Relaxed structures from a DFT study of AlMe2(OiPr) adsorbed on bare Ta(110)

They can include metastable forms and reference structures, such as a clean host or a free molecule. Learned potentials proposed many of the starting structures, and made any amorphous part.

A slab (AlC5H13OTa64), relaxed in r2SCAN+rVV10 with the first 32 atoms held:
84
Lattice="11.4097 0 0 -3.8032 10.7572 0 0 0 31" pbc="T T F"
Ta 0.951 1.345 5
Ta 3.803 1.345 5
Ta 6.656 1.345 5
Ta 9.508 1.345 5
Ta 0 4.034 5
Ta 2.852 4.034 5
Ta 5.705 4.034 5
Ta 8.557 4.034 5
Ta -0.951 6.723 5
Ta 1.902 6.723 5
Ta 4.754 6.723 5
Ta 7.606 6.723 5
Ta -1.902 9.412 5
Ta 0.951 9.412 5
Ta 3.803 9.412 5
Ta 6.656 9.412 5
Ta 0 0 7.329
Ta 2.852 0 7.329
Ta 5.705 0 7.329
Ta 8.557 0 7.329
Ta -0.951 2.689 7.329
Ta 1.902 2.689 7.329
Ta 4.754 2.689 7.329
Ta 7.606 2.689 7.329
Ta -1.902 5.379 7.329
Ta 0.951 5.379 7.329
Ta 3.803 5.379 7.329
Ta 6.656 5.379 7.329
Ta -2.852 8.068 7.329
Ta 0 8.068 7.329
Ta 2.852 8.068 7.329
Ta 5.705 8.068 7.329
Ta 6.664 1.346 9.646
Ta 9.513 1.348 9.65
Ta 0.005 4.031 9.648
Ta 2.861 4.036 9.618
Ta 5.701 4.029 9.64
Ta 8.56 4.035 9.649
Ta 1.899 6.724 9.646
Ta 4.756 6.72 9.636
Ta 7.599 6.72 9.629
Ta 3.796 9.409 9.639
Ta 0.957 1.336 9.662
Ta 3.803 1.349 9.651
Ta -0.956 6.733 9.655
Ta -1.897 9.434 9.678
Ta 0.95 9.415 9.665
Ta 6.664 9.415 9.672
Ta 8.526 8.097 11.825
Ta 8.538 0.009 11.851
Ta 1.911 2.682 11.857
Ta 4.742 2.68 11.898
Ta 7.575 2.72 11.894
Ta 10.429 2.718 11.873
Ta 0.951 5.384 11.893
Ta 3.81 5.362 11.876
Ta 6.646 5.386 11.882
Ta 9.501 5.394 11.892
Ta 0.056 8.011 11.885
Ta 2.882 8.039 11.895
Ta 5.698 8.074 11.862
Ta 1.958 10.752 11.881
Ta 2.906 0.052 12.085
Ta 11.387 0.024 12.176
H -0.02 9.905 13.851
O 0.023 0.11 14.222
Al 1.581 1.133 14.32
C -0.77 10.434 14.514
H 5.994 9.739 14.684
H -1.27 9.617 15.04
H 3.698 0.196 15.213
H 9.329 1.363 15.203
C 6.727 10.336 15.241
H 7.981 8.624 15.612
H 2.554 2.923 15.845
H 0.801 3.071 15.828
C 9.83 0.724 15.935
C 1.622 2.352 15.853
C 7.507 9.434 16.171
H 10.534 1.328 16.509
H 9.074 0.33 16.617
H -3.135 9.996 16.709
H 1.572 1.812 16.804
H 6.833 8.992 16.906

A slab (AlC5H13OTa64), relaxed in r2SCAN+rVV10 with the first 32 atoms held:
84
Lattice="11.4097 0 0 -3.8032 10.7572 0 0 0 31" pbc="T T F"
Ta 0.951 1.345 5
Ta 3.803 1.345 5
Ta 6.656 1.345 5
Ta 9.508 1.345 5
Ta 0 4.034 5
Ta 2.852 4.034 5
Ta 5.705 4.034 5
Ta 8.557 4.034 5
Ta -0.951 6.723 5
Ta 1.902 6.723 5
Ta 4.754 6.723 5
Ta 7.606 6.723 5
Ta -1.902 9.412 5
Ta 0.951 9.412 5
Ta 3.803 9.412 5
Ta 6.656 9.412 5
Ta 0 0 7.329
Ta 2.852 0 7.329
Ta 5.705 0 7.329
Ta 8.557 0 7.329
Ta -0.951 2.689 7.329
Ta 1.902 2.689 7.329
Ta 4.754 2.689 7.329
Ta 7.606 2.689 7.329
Ta -1.902 5.379 7.329
Ta 0.951 5.379 7.329
Ta 3.803 5.379 7.329
Ta 6.656 5.379 7.329
Ta -2.852 8.068 7.329
Ta 0 8.068 7.329
Ta 2.852 8.068 7.329
Ta 5.705 8.068 7.329
Ta 3.794 1.343 9.641
Ta 0.953 1.355 9.638
Ta 0.001 4.042 9.638
Ta 2.841 4.037 9.634
Ta 5.714 4.031 9.635
Ta -0.95 6.735 9.629
Ta 1.896 6.725 9.615
Ta 4.759 6.701 9.631
Ta -1.886 9.421 9.644
Ta 3.793 9.374 9.606
Ta 6.667 1.335 9.688
Ta 9.531 1.349 9.673
Ta 8.554 4.009 9.736
Ta 7.623 6.709 9.653
Ta 0.959 9.437 9.651
Ta 6.663 9.403 9.654
Ta 4.668 2.76 11.843
Ta 0.058 0.013 11.916
Ta 2.877 0.01 11.917
Ta 1.854 2.701 11.908
Ta 0.966 5.394 11.855
Ta 3.746 5.414 11.892
Ta 6.611 5.35 11.871
Ta -1.901 5.478 11.928
Ta 2.884 8.013 11.85
Ta 5.764 7.958 11.899
Ta -2.793 8.065 11.883
Ta 0.006 8.109 11.865
Ta 4.88 10.546 11.867
Ta 5.691 0.068 11.97
Ta -0.876 2.685 11.956
Ta 7.575 2.599 12.081
H 5.866 1.852 12.978
C 7.605 0.556 13.548
H 3.586 10.188 13.585
O 9.201 2.776 13.783
Al 9.666 0.936 14.092
H -0.998 5.123 14.086
H 8.61 5.515 14.104
H 7.175 0.946 14.47
C 9.46 5.05 14.649
C 9.166 3.617 14.996
H 7.018 3.755 15.007
H -1.808 5.665 15.539
H 9.971 3.233 15.631
C 7.829 3.458 15.683
C 10.126 0.599 15.965
H 7.66 2.431 16.008
H 6.417 10.275 16.104
H -0.316 1.035 16.228
H 7.79 4.1 16.564
H 9.389 0.956 16.689

A slab (AlC5H13OTa64), relaxed in r2SCAN+rVV10 with the first 32 atoms held:
84
Lattice="11.4097 0 0 -3.8032 10.7572 0 0 0 31" pbc="T T F"
Ta 0.951 1.345 5
Ta 3.803 1.345 5
Ta 6.656 1.345 5
Ta 9.508 1.345 5
Ta 0 4.034 5
Ta 2.852 4.034 5
Ta 5.705 4.034 5
Ta 8.557 4.034 5
Ta -0.951 6.723 5
Ta 1.902 6.723 5
Ta 4.754 6.723 5
Ta 7.606 6.723 5
Ta -1.902 9.412 5
Ta 0.951 9.412 5
Ta 3.803 9.412 5
Ta 6.656 9.412 5
Ta 0 0 7.329
Ta 2.852 0 7.329
Ta 5.705 0 7.329
Ta 8.557 0 7.329
Ta -0.951 2.689 7.329
Ta 1.902 2.689 7.329
Ta 4.754 2.689 7.329
Ta 7.606 2.689 7.329
Ta -1.902 5.379 7.329
Ta 0.951 5.379 7.329
Ta 3.803 5.379 7.329
Ta 6.656 5.379 7.329
Ta -2.852 8.068 7.329
Ta 0 8.068 7.329
Ta 2.852 8.068 7.329
Ta 5.705 8.068 7.329
Ta 0.943 1.334 9.626
Ta 6.651 1.345 9.636
Ta 9.516 1.34 9.63
Ta -0.004 4.027 9.64
Ta 8.567 4.038 9.642
Ta -0.966 6.718 9.645
Ta 4.761 6.758 9.613
Ta -1.903 9.395 9.63
Ta 3.803 9.43 9.632
Ta 6.662 9.409 9.621
Ta 3.813 1.378 9.715
Ta 2.832 4.038 9.674
Ta 5.696 4.043 9.69
Ta 1.896 6.731 9.657
Ta 7.598 6.7 9.657
Ta 0.941 9.426 9.659
Ta 7.703 2.609 11.838
Ta -0.906 10.679 11.841
Ta 5.764 0.025 11.892
Ta -0.912 2.674 11.904
Ta 1.806 2.685 11.922
Ta 0.894 5.371 11.923
Ta 9.481 5.381 11.915
Ta 3.679 5.577 11.89
Ta 8.541 8.029 11.88
Ta -0.064 8.083 11.898
Ta 5.673 8.115 11.855
Ta 2.792 8.171 11.901
Ta 4.822 10.717 11.891
Ta -3.798 10.751 11.866
Ta 6.666 5.306 11.973
Ta 4.793 2.769 12.064
H 6.507 3.53 12.96
C 4.731 4.732 13.561
H 4.979 5.842 13.648
O 3.107 2.529 13.72
H 3.2 0.498 14.11
Al 2.676 4.369 14.105
H 5.136 4.292 14.473
C 3.132 1.434 14.707
H 0.985 1.422 14.874
H 5.279 1.547 14.89
C 1.864 1.4 15.523
C 4.392 1.541 15.531
C 2.283 4.802 15.971
H 1.838 0.47 16.095
H 4.381 2.451 16.136
H 2.405 5.884 16.087
H 4.466 0.685 16.203
H 1.817 2.236 16.221
H 1.252 4.566 16.244
H 2.944 4.321 16.698

A slab (AlC5H13OTa64), relaxed in r2SCAN+rVV10 with the first 32 atoms held:
84
Lattice="11.4097 0 0 -3.8032 10.7572 0 0 0 31" pbc="T T F"
Ta 0.951 1.345 5
Ta 3.803 1.345 5
Ta 6.656 1.345 5
Ta 9.508 1.345 5
Ta 0 4.034 5
Ta 2.852 4.034 5
Ta 5.705 4.034 5
Ta 8.557 4.034 5
Ta -0.951 6.723 5
Ta 1.902 6.723 5
Ta 4.754 6.723 5
Ta 7.606 6.723 5
Ta -1.902 9.412 5
Ta 0.951 9.412 5
Ta 3.803 9.412 5
Ta 6.656 9.412 5
Ta 0 0 7.329
Ta 2.852 0 7.329
Ta 5.705 0 7.329
Ta 8.557 0 7.329
Ta -0.951 2.689 7.329
Ta 1.902 2.689 7.329
Ta 4.754 2.689 7.329
Ta 7.606 2.689 7.329
Ta -1.902 5.379 7.329
Ta 0.951 5.379 7.329
Ta 3.803 5.379 7.329
Ta 6.656 5.379 7.329
Ta -2.852 8.068 7.329
Ta 0 8.068 7.329
Ta 2.852 8.068 7.329
Ta 5.705 8.068 7.329
Ta 3.792 1.348 9.634
Ta 6.664 1.342 9.635
Ta 0.951 1.354 9.638
Ta 0.001 4.045 9.629
Ta 2.847 4.036 9.615
Ta 5.71 4.012 9.631
Ta -0.935 6.731 9.643
Ta 4.744 6.685 9.606
Ta -1.899 9.424 9.638
Ta 0.941 9.411 9.642
Ta 9.505 1.319 9.736
Ta 8.573 4.02 9.653
Ta 1.909 6.748 9.65
Ta 7.614 6.714 9.653
Ta 3.815 9.404 9.688
Ta 6.679 9.417 9.673
Ta 5.619 0.071 11.843
Ta 2.805 0.012 11.908
Ta 1.916 2.704 11.855
Ta 4.697 2.726 11.892
Ta 7.56 2.66 11.87
Ta -0.949 2.789 11.928
Ta 3.834 5.324 11.85
Ta 6.715 5.27 11.899
Ta -1.843 5.374 11.883
Ta 0.957 5.419 11.864
Ta 5.831 7.857 11.867
Ta -2.794 8.082 11.915
Ta 0.025 8.077 11.917
Ta 2.84 8.138 11.969
Ta -3.729 10.753 11.956
Ta 4.723 10.667 12.08
H 3.011 9.917 12.978
C 4.754 8.626 13.549
H 4.533 7.503 13.589
O 10.151 0.088 13.781
H -0.055 2.446 14.089
H 9.548 2.819 14.099
Al 6.815 9.002 14.091
H 4.327 9.021 14.47
C 10.4 2.362 14.648
C 10.119 0.928 14.995
H 7.969 1.052 15.021
H -0.878 2.98 15.538
H 10.929 0.548 15.625
C 8.786 0.758 15.69
C 7.286 8.672 15.962
H 4.823 10.486 16.011
H 7.384 7.593 16.107
H -3.155 9.112 16.216
H 8.749 1.395 16.575
H 6.553 9.032 16.689

A slab (AlC5H13OTa64), relaxed in r2SCAN+rVV10 with the first 32 atoms held:
84
Lattice="11.4097 0 0 -3.8032 10.7572 0 0 0 31" pbc="T T F"
Ta 0.951 1.345 5
Ta 3.803 1.345 5
Ta 6.656 1.345 5
Ta 9.508 1.345 5
Ta 0 4.034 5
Ta 2.852 4.034 5
Ta 5.705 4.034 5
Ta 8.557 4.034 5
Ta -0.951 6.723 5
Ta 1.902 6.723 5
Ta 4.754 6.723 5
Ta 7.606 6.723 5
Ta -1.902 9.412 5
Ta 0.951 9.412 5
Ta 3.803 9.412 5
Ta 6.656 9.412 5
Ta 0 0 7.329
Ta 2.852 0 7.329
Ta 5.705 0 7.329
Ta 8.557 0 7.329
Ta -0.951 2.689 7.329
Ta 1.902 2.689 7.329
Ta 4.754 2.689 7.329
Ta 7.606 2.689 7.329
Ta -1.902 5.379 7.329
Ta 0.951 5.379 7.329
Ta 3.803 5.379 7.329
Ta 6.656 5.379 7.329
Ta -2.852 8.068 7.329
Ta 0 8.068 7.329
Ta 2.852 8.068 7.329
Ta 5.705 8.068 7.329
Ta 0.951 1.361 9.645
Ta 3.808 1.351 9.64
Ta 6.662 1.356 9.627
Ta 9.524 1.352 9.63
Ta 2.852 4.024 9.642
Ta 5.712 4.028 9.63
Ta 8.562 4.03 9.621
Ta -0.982 6.706 9.613
Ta 4.751 6.728 9.636
Ta 7.59 6.718 9.632
Ta 0.019 4.051 9.657
Ta 1.89 6.729 9.69
Ta -1.911 9.416 9.657
Ta 0.94 9.431 9.674
Ta 3.775 9.393 9.715
Ta 6.64 9.418 9.66
Ta 3.911 5.316 11.838
Ta 4.843 10.742 11.84
Ta 2.84 0.056 11.923
Ta 5.677 0.092 11.923
Ta 11.375 0.056 11.898
Ta -0.919 2.717 11.88
Ta 1.891 2.714 11.915
Ta 4.781 2.658 11.904
Ta 7.614 2.687 11.866
Ta 6.716 5.328 11.891
Ta 9.453 5.393 11.855
Ta 5.7 8.005 11.892
Ta -0.229 8.119 11.89
Ta 8.44 8.09 11.901
Ta 1.022 5.394 11.973
Ta 2.79 8.007 12.064
H 2.644 6.138 12.959
H -0.053 6.811 13.646
C 0.917 7.406 13.56
O 2.45 9.678 13.723
Al 0.574 9.466 14.107
H 4.389 10.292 14.113
H 1.463 7.167 14.475
C 3.488 10.031 14.711
H 6.567 1.296 14.876
H 4.122 7.977 14.891
C 6.886 0.477 15.526
C 3.822 8.811 15.535
C 0.028 9.678 15.973
H 7.748 0.82 16.101
H 2.966 8.508 16.142
H -0.944 9.185 16.085
H 6.081 0.236 16.221
H 4.653 9.037 16.204
H -0.111 10.725 16.25
H 0.707 9.224 16.699

A slab (AlC5H13OTa64), relaxed in r2SCAN+rVV10 with the first 32 atoms held:
84
Lattice="11.4097 0 0 -3.8032 10.7572 0 0 0 31" pbc="T T F"
Ta 0.951 1.345 5
Ta 3.803 1.345 5
Ta 6.656 1.345 5
Ta 9.508 1.345 5
Ta 0 4.034 5
Ta 2.852 4.034 5
Ta 5.705 4.034 5
Ta 8.557 4.034 5
Ta -0.951 6.723 5
Ta 1.902 6.723 5
Ta 4.754 6.723 5
Ta 7.606 6.723 5
Ta -1.902 9.412 5
Ta 0.951 9.412 5
Ta 3.803 9.412 5
Ta 6.656 9.412 5
Ta 0 0 7.329
Ta 2.852 0 7.329
Ta 5.705 0 7.329
Ta 8.557 0 7.329
Ta -0.951 2.689 7.329
Ta 1.902 2.689 7.329
Ta 4.754 2.689 7.329
Ta 7.606 2.689 7.329
Ta -1.902 5.379 7.329
Ta 0.951 5.379 7.329
Ta 3.803 5.379 7.329
Ta 6.656 5.379 7.329
Ta -2.852 8.068 7.329
Ta 0 8.068 7.329
Ta 2.852 8.068 7.329
Ta 5.705 8.068 7.329
Ta 0.957 1.341 9.621
Ta 3.802 1.327 9.63
Ta 9.508 1.362 9.632
Ta 0.008 4.03 9.63
Ta 2.844 4.024 9.626
Ta 8.552 4.035 9.636
Ta -0.942 6.728 9.642
Ta 1.897 6.717 9.64
Ta 0.936 9.408 9.646
Ta 6.662 9.448 9.613
Ta 6.645 1.358 9.659
Ta 5.714 4.067 9.715
Ta 4.733 6.728 9.674
Ta 7.597 6.733 9.69
Ta -1.911 9.389 9.657
Ta 3.797 9.42 9.657
Ta 4.798 2.611 11.841
Ta -1.806 5.299 11.838
Ta 5.641 0.015 11.898
Ta 11.378 0.047 11.855
Ta 8.497 0.103 11.901
Ta -0.883 2.649 11.89
Ta 1.907 2.683 11.866
Ta 7.665 2.715 11.892
Ta 0.989 5.363 11.904
Ta 3.707 5.374 11.922
Ta -0.027 8.07 11.915
Ta 2.795 8.06 11.923
Ta 5.58 8.267 11.89
Ta -0.967 10.718 11.88
Ta 8.567 7.995 11.973
Ta 6.693 5.458 12.064
H 8.407 6.219 12.961
C 6.631 7.423 13.561
H 6.878 8.533 13.648
O 5.006 5.219 13.72
H 5.1 3.188 14.111
Al 4.577 7.059 14.105
H 7.038 6.984 14.474
C 5.031 4.125 14.708
H 2.884 4.111 14.874
H 7.178 4.241 14.892
C 3.762 4.09 15.524
C 6.29 4.233 15.533
C 4.18 7.492 15.97
H 3.737 3.161 16.096
H 6.277 5.143 16.139
H 4.298 8.574 16.085
H 6.365 3.376 16.204
H 3.716 4.926 16.221
H 3.15 7.253 16.241
H 4.841 7.014 16.698

A slab (AlC5H13OTa64), relaxed in r2SCAN+rVV10 with the first 32 atoms held:
84
Lattice="11.4097 0 0 -3.8032 10.7572 0 0 0 31" pbc="T T F"
Ta 0.951 1.345 5
Ta 3.803 1.345 5
Ta 6.656 1.345 5
Ta 9.508 1.345 5
Ta 0 4.034 5
Ta 2.852 4.034 5
Ta 5.705 4.034 5
Ta 8.557 4.034 5
Ta -0.951 6.723 5
Ta 1.902 6.723 5
Ta 4.754 6.723 5
Ta 7.606 6.723 5
Ta -1.902 9.412 5
Ta 0.951 9.412 5
Ta 3.803 9.412 5
Ta 6.656 9.412 5
Ta 0 0 7.329
Ta 2.852 0 7.329
Ta 5.705 0 7.329
Ta 8.557 0 7.329
Ta -0.951 2.689 7.329
Ta 1.902 2.689 7.329
Ta 4.754 2.689 7.329
Ta 7.606 2.689 7.329
Ta -1.902 5.379 7.329
Ta 0.951 5.379 7.329
Ta 3.803 5.379 7.329
Ta 6.656 5.379 7.329
Ta -2.852 8.068 7.329
Ta 0 8.068 7.329
Ta 2.852 8.068 7.329
Ta 5.705 8.068 7.329
Ta 0.953 1.336 9.614
Ta 9.508 1.347 9.645
Ta 0.007 4.029 9.647
Ta -0.95 6.72 9.648
Ta 7.606 6.73 9.63
Ta -1.896 9.418 9.64
Ta 0.953 9.404 9.648
Ta 3.803 9.418 9.643
Ta 6.659 9.413 9.635
Ta 3.8 1.344 9.651
Ta 6.653 1.344 9.662
Ta 2.866 4.034 9.663
Ta 5.688 4.022 9.679
Ta 8.547 4.036 9.654
Ta 1.902 6.72 9.653
Ta 4.751 6.712 9.675
Ta 1.907 2.686 11.847
Ta 6.632 5.386 11.825
Ta 0.016 0.001 11.875
Ta 2.858 0.017 11.898
Ta 7.675 2.654 11.882
Ta 10.459 2.686 11.894
Ta 0.925 5.392 11.873
Ta 9.495 5.38 11.891
Ta -0.047 8.084 11.894
Ta 2.829 8.079 11.867
Ta 5.693 8.07 11.853
Ta 8.551 8.074 11.877
Ta 1.928 10.714 11.879
Ta 4.793 10.738 11.894
Ta 4.722 2.613 12.102
Ta 3.787 5.403 12.204
H 5.84 2.109 13.907
O 3.743 5.298 14.245
Al 3.203 3.497 14.301
C 5.04 2.586 14.545
H 5.696 7.207 14.684
H 3.282 7.947 14.702
H 5.596 3.321 15.137
H 4.746 1.758 15.199
H 6.145 5.624 15.339
C 4.028 6.072 15.449
C 5.483 6.481 15.476
H 2.041 6.92 15.457
C 3.079 7.246 15.523
H 1.598 2.234 15.843
C 2.082 3.212 15.882
H 1.288 3.962 15.94
H 3.824 5.388 16.281
H 5.72 6.951 16.433
H 3.223 7.788 16.459
H 2.66 3.257 16.811

A slab (AlC5H13OTa64), relaxed in r2SCAN+rVV10 with the first 32 atoms held:
84
Lattice="11.4097 0 0 -3.8032 10.7572 0 0 0 31" pbc="T T F"
Ta 0.951 1.345 5
Ta 3.803 1.345 5
Ta 6.656 1.345 5
Ta 9.508 1.345 5
Ta 0 4.034 5
Ta 2.852 4.034 5
Ta 5.705 4.034 5
Ta 8.557 4.034 5
Ta -0.951 6.723 5
Ta 1.902 6.723 5
Ta 4.754 6.723 5
Ta 7.606 6.723 5
Ta -1.902 9.412 5
Ta 0.951 9.412 5
Ta 3.803 9.412 5
Ta 6.656 9.412 5
Ta 0 0 7.329
Ta 2.852 0 7.329
Ta 5.705 0 7.329
Ta 8.557 0 7.329
Ta -0.951 2.689 7.329
Ta 1.902 2.689 7.329
Ta 4.754 2.689 7.329
Ta 7.606 2.689 7.329
Ta -1.902 5.379 7.329
Ta 0.951 5.379 7.329
Ta 3.803 5.379 7.329
Ta 6.656 5.379 7.329
Ta -2.852 8.068 7.329
Ta 0 8.068 7.329
Ta 2.852 8.068 7.329
Ta 5.705 8.068 7.329
Ta 0.96 1.345 9.638
Ta 6.656 1.337 9.643
Ta 9.508 1.344 9.616
Ta -0.023 4.016 9.611
Ta 8.534 4.037 9.639
Ta -0.958 6.729 9.646
Ta 7.59 6.738 9.648
Ta -1.892 9.42 9.641
Ta 0.958 9.406 9.648
Ta 3.803 9.412 9.647
Ta 6.666 9.416 9.629
Ta 3.806 1.336 9.652
Ta 2.85 4.038 9.687
Ta 5.692 4.037 9.651
Ta 1.907 6.743 9.651
Ta 4.75 6.727 9.702
Ta 8.546 0.049 11.846
Ta 0.026 0.012 11.865
Ta 1.943 2.674 11.942
Ta 4.793 2.662 11.873
Ta 7.617 2.664 11.886
Ta 10.426 2.699 11.882
Ta 0.836 5.341 11.888
Ta 6.65 5.354 11.879
Ta 9.452 5.405 11.881
Ta 0.041 8.045 11.927
Ta -2.853 8.108 11.887
Ta 5.813 8.099 11.918
Ta 1.9 10.725 11.906
Ta -0.956 10.752 11.907
Ta 3.803 5.33 12.032
Ta 2.83 8.093 11.974
H -0.601 4.404 12.945
C 2.126 4.444 13.522
O 3.396 6.945 13.818
H 3.102 4.57 14.047
H 5.125 8.934 14.043
H 1.651 3.664 14.15
Al 1.573 6.512 14.14
H 6.164 7.415 14.133
C 5.411 8.05 14.648
C 4.194 7.251 15.021
H 5.186 5.34 15.099
H 5.924 8.45 15.523
H 3.538 7.865 15.646
C 4.564 5.973 15.741
H 3.683 5.407 16.046
C 1.042 6.814 15.998
H 0.033 6.414 16.134
H 0.991 7.883 16.224
H 5.135 6.216 16.639
H 1.683 6.344 16.748

A slab (AlC5H13OTa64), relaxed in rev-vdW-DF2 with the first 32 atoms held:
84
Lattice="11.4314 0 0 -3.8105 10.7776 0 0 0 31.0589" pbc="T T F"
Ta 0.953 1.348 5.009
Ta 3.81 1.348 5.009
Ta 6.669 1.348 5.009
Ta 9.526 1.348 5.009
Ta 0 4.042 5.009
Ta 2.857 4.042 5.009
Ta 5.716 4.042 5.009
Ta 8.573 4.042 5.009
Ta -0.953 6.736 5.009
Ta 1.906 6.736 5.009
Ta 4.763 6.736 5.009
Ta 7.621 6.736 5.009
Ta -1.906 9.43 5.009
Ta 0.953 9.43 5.009
Ta 3.81 9.43 5.009
Ta 6.669 9.43 5.009
Ta 0 0 7.343
Ta 2.857 0 7.343
Ta 5.716 0 7.343
Ta 8.573 0 7.343
Ta -0.953 2.694 7.343
Ta 1.906 2.694 7.343
Ta 4.763 2.694 7.343
Ta 7.621 2.694 7.343
Ta -1.906 5.389 7.343
Ta 0.953 5.389 7.343
Ta 3.81 5.389 7.343
Ta 6.669 5.389 7.343
Ta -2.857 8.083 7.343
Ta 0 8.083 7.343
Ta 2.857 8.083 7.343
Ta 5.716 8.083 7.343
Ta 2.867 4.043 9.637
Ta 7.616 6.735 9.648
Ta 0.959 1.335 9.684
Ta 3.808 1.347 9.672
Ta 6.677 1.347 9.665
Ta 9.535 1.347 9.673
Ta 0.005 4.036 9.666
Ta 5.713 4.038 9.659
Ta 8.577 4.042 9.669
Ta -0.958 6.745 9.672
Ta 1.902 6.738 9.665
Ta 4.766 6.734 9.654
Ta 0.948 9.435 9.684
Ta 3.804 9.428 9.657
Ta 6.678 9.436 9.686
Ta -1.903 9.454 9.697
Ta 8.556 0.001 11.873
Ta 1.912 2.682 11.879
Ta 4.751 2.688 11.911
Ta 7.595 2.718 11.91
Ta 10.454 2.724 11.894
Ta -1.91 5.402 11.908
Ta 0.956 5.392 11.907
Ta 3.815 5.375 11.893
Ta 6.659 5.394 11.898
Ta 0.049 8.031 11.899
Ta 2.884 8.06 11.913
Ta 5.716 8.091 11.881
Ta 8.552 8.108 11.85
Ta 1.953 10.775 11.897
Ta 2.899 0.044 12.106
Ta 11.41 0.016 12.188
H -0.025 9.941 13.903
O 0.01 0.112 14.249
Al 1.576 1.15 14.347
C -0.756 10.497 14.572
H 5.986 9.748 14.683
H -1.251 9.689 15.135
H 3.735 0.265 15.247
H 9.317 1.352 15.242
C 6.723 10.34 15.26
H 7.984 8.613 15.609
H 2.52 2.999 15.849
H 0.749 3.106 15.832
C 1.595 2.403 15.867
C 9.82 0.698 15.971
C 7.495 9.416 16.182
H 9.056 0.287 16.647
H 10.522 1.302 16.565
H 1.56 1.867 16.831
H -3.174 9.969 16.753
H 6.804 8.949 16.9

A slab (AlC5H13OTa64), relaxed in vdW-DF2 with the first 32 atoms held:
84
Lattice="11.7143 0 0 -3.9048 11.0444 0 0 0 31.8277" pbc="T T F"
Ta 0.976 1.381 5.133
Ta 3.905 1.381 5.133
Ta 6.834 1.381 5.133
Ta 9.762 1.381 5.133
Ta 0 4.142 5.133
Ta 2.928 4.142 5.133
Ta 5.857 4.142 5.133
Ta 8.786 4.142 5.133
Ta -0.976 6.902 5.133
Ta 1.953 6.902 5.133
Ta 4.881 6.902 5.133
Ta 7.809 6.902 5.133
Ta -1.953 9.663 5.133
Ta 0.976 9.663 5.133
Ta 3.905 9.663 5.133
Ta 6.834 9.663 5.133
Ta 0 0 7.525
Ta 2.928 0 7.525
Ta 5.857 0 7.525
Ta 8.786 0 7.525
Ta -0.976 2.761 7.525
Ta 1.953 2.761 7.525
Ta 4.881 2.761 7.525
Ta 7.809 2.761 7.525
Ta -1.953 5.523 7.525
Ta 0.976 5.523 7.525
Ta 3.905 5.523 7.525
Ta 6.834 5.523 7.525
Ta -2.928 8.283 7.525
Ta 0 8.283 7.525
Ta 2.928 8.283 7.525
Ta 5.857 8.283 7.525
Ta 0.982 1.369 9.93
Ta 3.898 1.383 9.909
Ta 6.84 1.379 9.906
Ta 9.769 1.379 9.908
Ta 0.006 4.137 9.901
Ta 2.934 4.14 9.883
Ta 5.854 4.141 9.898
Ta 8.79 4.141 9.909
Ta -0.982 6.909 9.91
Ta 1.95 6.903 9.904
Ta 4.882 6.902 9.893
Ta 7.803 6.902 9.887
Ta -1.951 9.687 9.93
Ta 0.975 9.668 9.92
Ta 3.9 9.66 9.894
Ta 6.844 9.67 9.929
Ta 8.76 8.306 12.141
Ta 8.765 0.001 12.158
Ta 1.961 2.734 12.189
Ta 4.87 2.76 12.198
Ta 7.78 2.786 12.198
Ta 10.709 2.789 12.165
Ta -1.956 5.532 12.197
Ta 0.98 5.519 12.193
Ta 3.909 5.511 12.179
Ta 6.822 5.528 12.189
Ta 0.05 8.225 12.18
Ta 2.947 8.266 12.202
Ta 5.859 8.296 12.169
Ta 2.001 11.04 12.188
Ta 2.944 0.052 12.317
Ta 11.699 0.012 12.52
H -0.145 10.208 14.408
O 0.058 0.134 14.624
Al 1.697 1.091 14.762
H 6.188 10.077 15.103
C -0.755 10.758 15.153
H 9.658 1.431 15.649
C 6.929 10.65 15.666
H 3.891 0.248 15.758
H -1.21 9.967 15.76
H 0.746 3.194 15.994
H 8.166 8.906 16.048
C 1.604 2.53 16.129
H 2.506 3.148 16.102
C 10.144 0.774 16.374
C 7.684 9.711 16.607
H 9.376 0.385 17.048
H 10.853 1.36 16.961
H 1.538 2.095 17.135
H -3.271 10.249 17.182
H 6.98 9.263 17.313
